Relaxed structures from a DFT study of randomly placed Mo vacancies in Mo3Al (Pm-3n); 12.0 per 100 lattice sites, or 16% of the Mo sites

They can include metastable forms, forms that only their symmetry keeps from distorting, and reference structures, such as a clean host or a free molecule. Many lattices were held, and may come from another functional. Learned potentials proposed many of the starting structures, and made any amorphous part.

A periodic cell (48 Al and 121 Mo atoms), relaxed in PBEsol with the lattice free:
169
Lattice="-0.0226 -9.7241 -9.7456 -0.0323 -9.6656 9.6872 -14.4899 -0.0411 0.0072" pbc="T T T"
Al -4.845 -9.742 -9.7
Al -9.627 -9.714 -9.608
Al -0.056 -9.614 -9.496
Mo -11.041 -9.812 -7.372
Al -2.427 -12.182 -7.285
Mo -6.044 -9.788 -7.251
Mo -3.597 -9.758 -7.282
Al -12.133 -7.378 -7.321
Al -7.344 -7.41 -7.163
Mo -14.489 -7.16 -6.157
Mo -14.515 -12.281 -6.097
Mo -9.65 -12.056 -6.132
Mo -4.817 -12.214 -5.969
Mo -4.795 -7.299 -6.035
Al -14.5 -9.744 -5.124
Al -9.528 -9.627 -5.109
Mo -2.458 -6.077 -5.015
Al -0.264 -14.58 -4.858
Mo -12.117 -13.422 -4.884
Mo -7.213 -11.097 -4.863
Mo -12.033 -10.958 -4.891
Mo -2.45 -11.028 -4.912
Mo -12.031 -8.515 -4.936
Mo -2.436 -8.545 -4.885
Mo -12.171 -5.975 -4.899
Al -9.701 -4.922 -4.87
Mo -7.106 -13.457 -4.773
Al -4.811 -9.822 -4.825
Mo -7.206 -6.057 -4.798
Mo -7.07 -8.545 -4.677
Mo -14.486 -7.337 -3.793
Mo -9.6 -12.173 -3.694
Mo -0.049 -12.092 -3.704
Mo -9.609 -7.322 -3.74
Mo -4.773 -7.31 -3.605
Al -2.506 -16.835 -2.614
Mo -10.795 -9.767 -2.565
Al -7.292 -16.901 -2.489
Mo -13.381 -14.591 -2.486
Mo -10.837 -14.603 -2.518
Al -2.689 -12.11 -2.475
Mo -13.305 -9.758 -2.546
Mo -8.304 -9.796 -2.482
Mo -1.276 -9.707 -2.521
Al -12.068 -7.336 -2.526
Al -2.375 -7.18 -2.488
Mo -13.401 -4.928 -2.468
Mo -5.965 -4.867 -2.459
Mo -3.549 -4.81 -2.466
Al -12.146 -16.986 -2.448
Mo -3.943 -14.565 -2.355
Mo -8.368 -14.491 -2.42
Mo -1.438 -14.456 -2.372
Al -12.087 -12.214 -2.444
Al -6.915 -12.175 -2.41
Mo -3.662 -9.576 -2.438
Mo -10.904 -4.913 -2.425
Mo -8.467 -4.878 -2.4
Al -12.089 -2.516 -2.437
Al -7.165 -7.331 -2.336
Mo -9.589 -12.147 -1.301
Mo -0.122 -12.072 -1.292
Mo -14.459 -7.36 -1.286
Mo -9.692 -7.294 -1.302
Mo -9.707 -16.997 -1.181
Mo -4.888 -16.945 -1.247
Mo -9.666 -2.475 -1.173
Mo -14.483 -2.382 -1.192
Mo -4.821 -2.445 -1.218
Mo -0.113 -16.92 -1.115
Mo -2.533 -18.1 -0.156
Mo -12.111 -18.158 -0.069
Mo -2.548 -15.599 -0.099
Al -9.784 -14.538 -0.052
Mo -12.101 -11.075 -0.077
Al -9.718 -9.774 -0.079
Mo -12.071 -8.613 -0.092
Mo -2.399 -8.541 -0.107
Mo -12.12 -6.112 -0.069
Al -4.837 -5.094 -0.073
Al -0.021 -4.843 -0.092
Mo -7.263 -18.189 -0.024
Mo -7.326 -15.774 0.044
Mo -12.151 -15.676 -0.043
Al -4.945 -14.492 0.007
Al -0.095 -14.492 -0.038
Mo -7.345 -13.344 0.036
Mo -2.415 -10.954 -0.013
Mo -7.292 -10.912 0.019
Al -14.462 -9.732 -0.031
Al -4.903 -9.5 -0.027
Mo -7.359 -6.09 0.006
Mo -2.325 -6.086 -0.04
Mo -12.1 -3.69 -0.002
Mo -7.196 -3.695 -0.037
Mo -2.464 -3.65 -0.027
Mo -7.2 -1.252 0.026
Mo -12.092 -1.217 0.026
Mo -2.427 -1.216 -0.003
Mo -7.405 -8.476 0.089
Al -9.706 -4.888 0.218
Mo -4.883 -12.039 1.019
Mo -4.921 -16.952 1.189
Mo -14.52 -12.097 1.152
Mo -9.69 -12.134 1.199
Mo -9.749 -7.444 1.206
Mo -0.035 -7.289 1.182
Mo -0.021 -2.487 1.217
Mo -9.765 -16.936 1.289
Mo -4.824 -2.491 1.255
Mo -9.675 -2.35 1.257
Al -2.395 -17.06 2.273
Mo -3.692 -4.862 2.292
Mo -13.322 -14.62 2.357
Mo -10.959 -14.602 2.4
Mo -8.513 -14.552 2.391
Mo -6.093 -14.579 2.424
Mo -3.645 -14.599 2.389
Mo -1.268 -14.572 2.381
Al -12.149 -12.185 2.413
Al -2.455 -12.171 2.392
Mo -11.048 -9.794 2.418
Mo -8.546 -9.7 2.41
Mo -6.104 -9.681 2.41
Mo -3.627 -9.725 2.368
Mo -1.16 -9.717 2.363
Al -12.17 -7.372 2.399
Al -2.515 -7.292 2.378
Mo -13.205 -4.917 2.41
Mo -1.114 -4.916 2.351
Al -12.087 -2.496 2.436
Al -7.286 -12.095 2.479
Al -7.386 -7.16 2.483
Mo -5.972 -4.908 2.45
Al -7.239 -2.529 2.463
Mo -4.856 -12.082 3.502
Mo -4.948 -7.296 3.507
Mo -9.735 -12.152 3.638
Mo -0.037 -12.061 3.606
Mo -9.794 -7.434 3.636
Mo -0.062 -7.248 3.633
Al -9.584 -4.882 4.688
Al -4.803 -14.478 4.818
Al -0.123 -14.406 4.843
Mo -2.452 -10.886 4.794
Al -14.504 -9.684 4.792
Al -4.953 -9.718 4.818
Mo -2.482 -8.463 4.807
Mo -7.306 -8.396 4.824
Al -4.41 -4.911 4.834
Mo -7.274 -13.278 4.861
Mo -12.109 -10.996 4.876
Al -9.605 -9.794 4.872
Mo -12.08 -8.572 4.875
Mo -12.135 -6.047 4.881
Mo -4.894 -7.265 5.934
Mo -4.835 -12.1 6.023
Mo -14.518 -12.047 6.041
Mo -9.685 -7.282 6.045
Mo -9.714 -12.172 6.066
Mo -0.037 -7.253 6.116
Al -7.276 -12.071 7.22
Al -2.426 -12.075 7.217
Mo -3.67 -9.614 7.247
Mo -13.351 -9.698 7.318
Mo -10.902 -9.694 7.325
Mo -8.477 -9.641 7.319
Mo -6.099 -9.621 7.286
Mo -1.242 -9.606 7.303

A periodic cell (48 Al and 121 Mo atoms), relaxed in PBEsol with the lattice free:
169
Lattice="4.8388 -9.626 4.858 14.6175 4.863 -0.0021 0.0179 4.803 14.5362" pbc="T T T"
Mo 14.568 2.51 1.167
Mo 9.669 2.369 1.296
Al 2.441 -2.439 2.401
Mo 1.219 -0.009 2.372
Mo 15.919 0.037 2.444
Mo 8.367 0.052 2.435
Mo 10.883 0.087 2.413
Mo 13.435 0.115 2.41
Al 7.285 2.624 2.44
Mo 13.322 4.748 2.375
Al 7.241 -2.373 2.494
Mo 3.714 -0.028 2.458
Al 12.048 2.505 2.501
Mo 4.883 2.458 3.607
Mo 14.63 2.515 3.633
Mo 9.705 -2.369 3.73
Mo 4.822 -2.306 3.654
Mo 14.611 -2.412 3.756
Al 4.833 -9.524 4.843
Mo 12.126 -5.862 4.831
Al 4.88 -4.727 4.8
Mo 2.43 -3.604 4.836
Mo 12.149 -3.472 4.799
Mo 2.385 -1.053 4.832
Al 9.822 0.03 4.794
Al 14.615 0.006 4.817
Al 4.868 0.071 4.838
Mo 7.342 1.13 4.813
Al 14.615 5.125 4.818
Al 9.672 -4.7 4.912
Mo 12.249 1.234 4.87
Mo 7.393 3.669 4.87
Mo 12.29 3.728 4.88
Mo 7.274 -5.957 4.996
Mo 7.365 -1.301 4.951
Mo 17.028 -1.319 4.985
Al 14.566 -4.737 5.108
Mo 9.735 2.499 5.842
Mo 14.628 2.467 6.018
Mo 9.681 -7.133 6.109
Mo 4.861 -2.346 6.051
Mo 4.886 2.431 6.121
Mo 5.007 -7.159 6.153
Mo 9.817 -2.328 6.249
Mo 14.871 -2.295 6.251
Mo 8.547 4.744 7.134
Mo 10.88 4.892 7.075
Mo 3.713 -4.811 7.218
Mo 6.223 -4.78 7.24
Al 12.353 -2.444 7.237
Mo 11.004 0.013 7.22
Mo 15.895 0 7.241
Mo 8.544 0.132 7.154
Mo 13.402 0.085 7.198
Al 2.403 2.358 7.153
Al 7.234 2.486 7.245
Mo 8.603 -4.787 7.303
Al 2.441 -2.429 7.261
Mo 1.194 -0.034 7.3
Mo 3.672 -0.029 7.315
Mo 6.101 0.023 7.257
Al 12.136 2.49 7.295
Mo 13.446 4.797 7.262
Al 7.302 -7.282 7.37
Al 17.285 -2.438 7.395
Al 7.387 -2.343 7.401
Mo 9.71 2.434 8.381
Mo 14.656 7.241 8.426
Mo 4.868 -2.491 8.532
Mo 14.621 2.447 8.486
Mo 4.805 2.391 8.565
Al 14.667 -4.767 9.301
Al 4.877 -5.106 9.649
Al 9.697 -0.034 9.605
Al 14.548 -0.014 9.628
Mo 2.454 1.198 9.649
Mo 7.357 1.211 9.63
Mo 2.417 3.569 9.634
Mo 7.349 3.644 9.644
Al 9.763 4.838 9.636
Mo 12.174 6.024 9.63
Mo 7.44 -5.925 9.706
Al 9.85 -4.771 9.741
Mo 12.238 -3.596 9.706
Mo 16.89 -1.252 9.685
Mo 2.426 -1.235 9.723
Mo 12.137 -1.162 9.677
Al 4.948 -0.043 9.744
Mo 17.055 1.131 9.684
Mo 12.132 1.31 9.674
Al 4.93 4.81 9.723
Mo 7.359 -3.646 9.752
Al 14.583 4.882 9.754
Mo 9.736 -2.382 10.844
Mo 14.57 -2.401 10.794
Mo 4.813 -2.538 10.88
Mo 9.72 2.412 10.866
Mo 14.641 2.372 10.898
Al 17.092 -2.461 12.038
Mo 18.296 -0.107 12.047
Al 7.22 2.43 12.041
Mo 6.13 -4.846 12.123
Al 12.112 -2.487 12.125
Al 7.279 -2.38 12.075
Mo 3.636 -0.093 12.148
Mo 15.819 -0.087 12.066
Mo 8.504 0.04 12.097
Mo 10.938 0.03 12.074
Mo 13.363 -0.011 12.106
Al 2.42 2.364 12.083
Al 12.156 2.456 12.079
Mo 3.642 4.784 12.108
Mo 8.5 4.805 12.124
Mo 10.944 4.89 12.141
Al 12.204 7.255 12.066
Mo 8.649 -4.838 12.159
Mo 6.047 0.022 12.184
Al 17.037 2.298 12.19
Mo 6.061 4.85 12.164
Mo 15.833 4.779 12.163
Mo 13.383 4.856 12.163
Mo 14.598 7.28 13.241
Mo 9.674 -2.384 13.264
Mo 14.584 -2.381 13.257
Mo 4.843 2.418 13.27
Mo 9.711 2.424 13.319
Mo 4.882 -2.418 13.359
Mo 14.555 2.434 13.36
Mo 9.737 7.303 13.4
Mo 7.278 -3.635 14.544
Mo 12.159 -1.311 14.508
Mo 17 -1.235 14.483
Al 9.714 0.008 14.544
Mo 2.39 1.189 14.517
Mo 7.272 1.225 14.546
Mo 16.983 3.517 14.534
Mo 2.403 3.692 14.534
Mo 7.285 3.655 14.539
Al 9.725 4.838 14.545
Al 4.783 -4.873 14.561
Mo 7.27 -1.217 14.565
Al 4.767 -0.001 14.624
Al 14.634 0.041 14.554
Mo 12.15 1.168 14.562
Mo 12.157 3.629 14.558
Al 4.831 4.883 14.583
Al 14.603 4.869 14.563
Mo 7.331 6.089 14.571
Mo 12.159 6.127 14.573
Mo 12.223 8.55 14.556
Mo 4.869 2.433 15.684
Mo 4.886 -2.416 15.764
Mo 9.663 -2.366 15.761
Mo 14.576 -2.369 15.769
Mo 9.69 2.425 15.782
Mo 14.592 2.456 15.799
Al 12.146 -2.39 16.944
Mo 6.043 -4.825 16.959
Mo 6.02 -0.046 16.951
Mo 8.43 0.005 17
Mo 13.377 0.041 17.009
Mo 15.805 0.009 17.05
Mo 18.218 0.003 16.979
Mo 10.924 0.061 17
Al 17.063 2.434 17.019
Al 12.158 2.521 17.016
Al 7.279 -2.457 17.117
Mo 9.743 -2.328 18.208
Mo 4.844 -2.352 18.284

A periodic cell (48 Al and 121 Mo atoms), relaxed in PBEsol with the lattice free:
169
Lattice="0.0052 -9.7856 -9.7152 -0.0079 -9.7242 9.6538 -14.47 -4.8794 -0.0057" pbc="T T T"
Mo -9.683 -12.262 -8.466
Mo -13.32 -14.639 -7.323
Al -12.091 -12.239 -7.275
Al -2.495 -12.195 -7.283
Mo -6.139 -9.852 -7.29
Mo -3.803 -9.845 -7.285
Mo -1.272 -9.739 -7.255
Mo -10.799 -14.706 -7.246
Mo -8.359 -14.611 -7.215
Al -7.257 -12.187 -7.24
Mo -4.84 -12.193 -6.068
Mo -0.072 -7.331 -6.071
Mo -9.687 -12.324 -6.047
Al -14.357 -19.246 -4.982
Mo -7.265 -15.911 -4.954
Al -14.446 -14.896 -4.887
Al -4.902 -14.668 -4.872
Mo -12.096 -13.58 -4.853
Mo -12.097 -11.063 -4.887
Mo -7.275 -8.567 -4.946
Mo -11.66 -17.994 -4.75
Al -9.762 -14.935 -4.791
Mo -7.321 -13.486 -4.849
Mo -2.476 -13.399 -4.85
Mo -2.558 -10.969 -4.814
Al -9.691 -9.825 -4.798
Mo -2.4 -8.54 -4.843
Mo -2.442 -6.09 -4.842
Al -0.001 -4.884 -4.848
Mo -7.23 -10.998 -4.744
Al -4.867 -9.679 -4.704
Mo -4.85 -7.162 -3.791
Mo -4.756 -12.246 -3.742
Mo -0.04 -7.348 -3.669
Mo -4.768 -17.123 -3.567
Mo -9.569 -12.286 -3.647
Mo -9.614 -7.38 -3.611
Mo -13.27 -19.553 -2.507
Mo -10.851 -19.457 -2.469
Al -7.239 -17.108 -2.547
Mo -1.271 -14.677 -2.508
Mo -3.663 -14.595 -2.485
Al -12.003 -12.157 -2.476
Mo -1.297 -9.627 -2.535
Al -7.216 -7.456 -2.492
Mo -6.118 -4.955 -2.45
Mo -3.706 -4.863 -2.475
Mo -8.427 -19.58 -2.445
Al -12.367 -17.024 -2.364
Mo -10.844 -14.657 -2.399
Mo -8.378 -14.633 -2.446
Mo -13.357 -14.522 -2.444
Al -7.087 -12.256 -2.382
Al -2.236 -12.13 -2.408
Mo -8.387 -9.879 -2.44
Mo -13.189 -9.771 -2.422
Al -11.986 -7.391 -2.416
Al -2.482 -7.312 -2.424
Mo -1.159 -4.858 -2.402
Al -2.412 -17.126 -2.346
Mo -9.686 -17.077 -1.419
Mo -14.432 -21.893 -1.262
Mo -9.6 -12.198 -1.261
Mo -4.848 -7.28 -1.29
Mo -14.465 -12.173 -1.223
Mo -14.421 -7.291 -1.161
Mo -4.842 -17.234 -1.091
Mo -9.612 -7.298 -1.14
Al -4.793 -9.852 -0.364
Mo -12.068 -20.723 -0.059
Al -4.838 -19.956 -0.064
Al -0.026 -19.425 -0.065
Mo -7.166 -18.341 -0.085
Mo -7.293 -15.926 -0.15
Al -4.907 -14.775 -0.074
Al -0.022 -14.563 -0.086
Mo -2.504 -13.499 -0.059
Al -0.083 -9.823 -0.073
Al -9.664 -9.709 -0.068
Mo -7.167 -8.579 -0.075
Mo -7.206 -6.08 -0.107
Mo -12.038 -23.183 -0.045
Mo -7.353 -20.777 -0.041
Al -9.625 -19.479 -0.007
Mo -12.034 -18.282 -0.032
Mo -2.447 -15.856 -0.013
Mo -12.047 -15.838 0.002
Al -9.635 -14.62 -0.026
Mo -7.197 -13.45 0.034
Mo -12.083 -13.399 -0.026
Mo -7.266 -10.963 -0.031
Mo -12.042 -10.95 -0.045
Mo -2.435 -8.594 0.011
Mo -12.078 -6.11 -0.007
Mo -2.415 -6.128 -0.031
Al -9.611 -4.928 0.043
Al -4.823 -4.788 -0.007
Mo -2.369 -3.6 0.014
Mo -2.299 -1.125 0.04
Al -14.429 -9.715 0.086
Mo -12.025 -8.532 0.069
Mo -7.287 -3.669 0.073
Mo -4.906 -12.26 0.865
Mo -14.467 -17.107 1.098
Mo -9.648 -17.042 1.122
Mo -0.057 -17.015 1.173
Mo -9.614 -12.152 1.175
Mo -4.799 -7.365 1.159
Mo -0.054 -7.332 1.194
Mo -0.114 -2.332 1.322
Al -2.459 -12.039 2.237
Al -7.008 -17.021 2.324
Mo -3.648 -14.473 2.315
Mo -5.82 -9.727 2.284
Al -7.24 -7.282 2.293
Mo -13.22 -19.501 2.364
Mo -10.752 -19.515 2.378
Al -12.048 -17.055 2.396
Al -2.652 -17.066 2.384
Mo -13.294 -14.588 2.372
Mo -10.776 -14.601 2.398
Mo -8.307 -14.644 2.368
Mo -1.302 -14.601 2.378
Al -7.132 -12.205 2.393
Al -12.086 -12.094 2.386
Mo -8.371 -9.77 2.354
Mo -1.231 -9.67 2.409
Al -2.468 -7.33 2.43
Mo -3.659 -4.883 2.448
Mo -1.282 -4.868 2.415
Mo -10.895 -9.691 2.454
Al -12.203 -7.318 2.495
Mo -9.666 -7.437 3.384
Mo -4.771 -12.156 3.545
Mo -0.027 -12.182 3.527
Mo -9.622 -17.067 3.56
Mo -9.616 -12.15 3.59
Mo -4.843 -7.266 3.601
Mo -0.03 -7.233 3.621
Al -4.873 -14.572 4.681
Al -4.747 -9.739 4.737
Mo -7.143 -8.519 4.732
Mo -12.071 -18.291 4.791
Mo -7.259 -15.866 4.791
Mo -12.028 -15.828 4.808
Al -14.431 -14.588 4.799
Mo -7.231 -13.396 4.797
Mo -2.418 -13.356 4.777
Mo -12.027 -13.34 4.783
Mo -7.199 -10.966 4.8
Mo -2.376 -10.954 4.795
Mo -12.007 -10.776 4.792
Al -9.544 -9.667 4.845
Al -9.608 -14.619 4.854
Mo -2.376 -8.48 4.871
Mo -2.408 -6.053 4.876
Mo -14.447 -17.027 6.023
Mo -14.471 -12.113 6.007
Mo -9.648 -12.126 6.021
Mo -4.848 -12.185 6.056
Mo -13.171 -14.618 7.242
Al -12.042 -12.169 7.203
Mo -6.016 -9.778 7.216
Mo -3.625 -9.761 7.234
Mo -1.19 -9.784 7.209
Mo -10.72 -14.65 7.27
Al -7.218 -12.254 7.278
Al -2.453 -12.173 7.281
Mo -9.692 -12.144 8.454
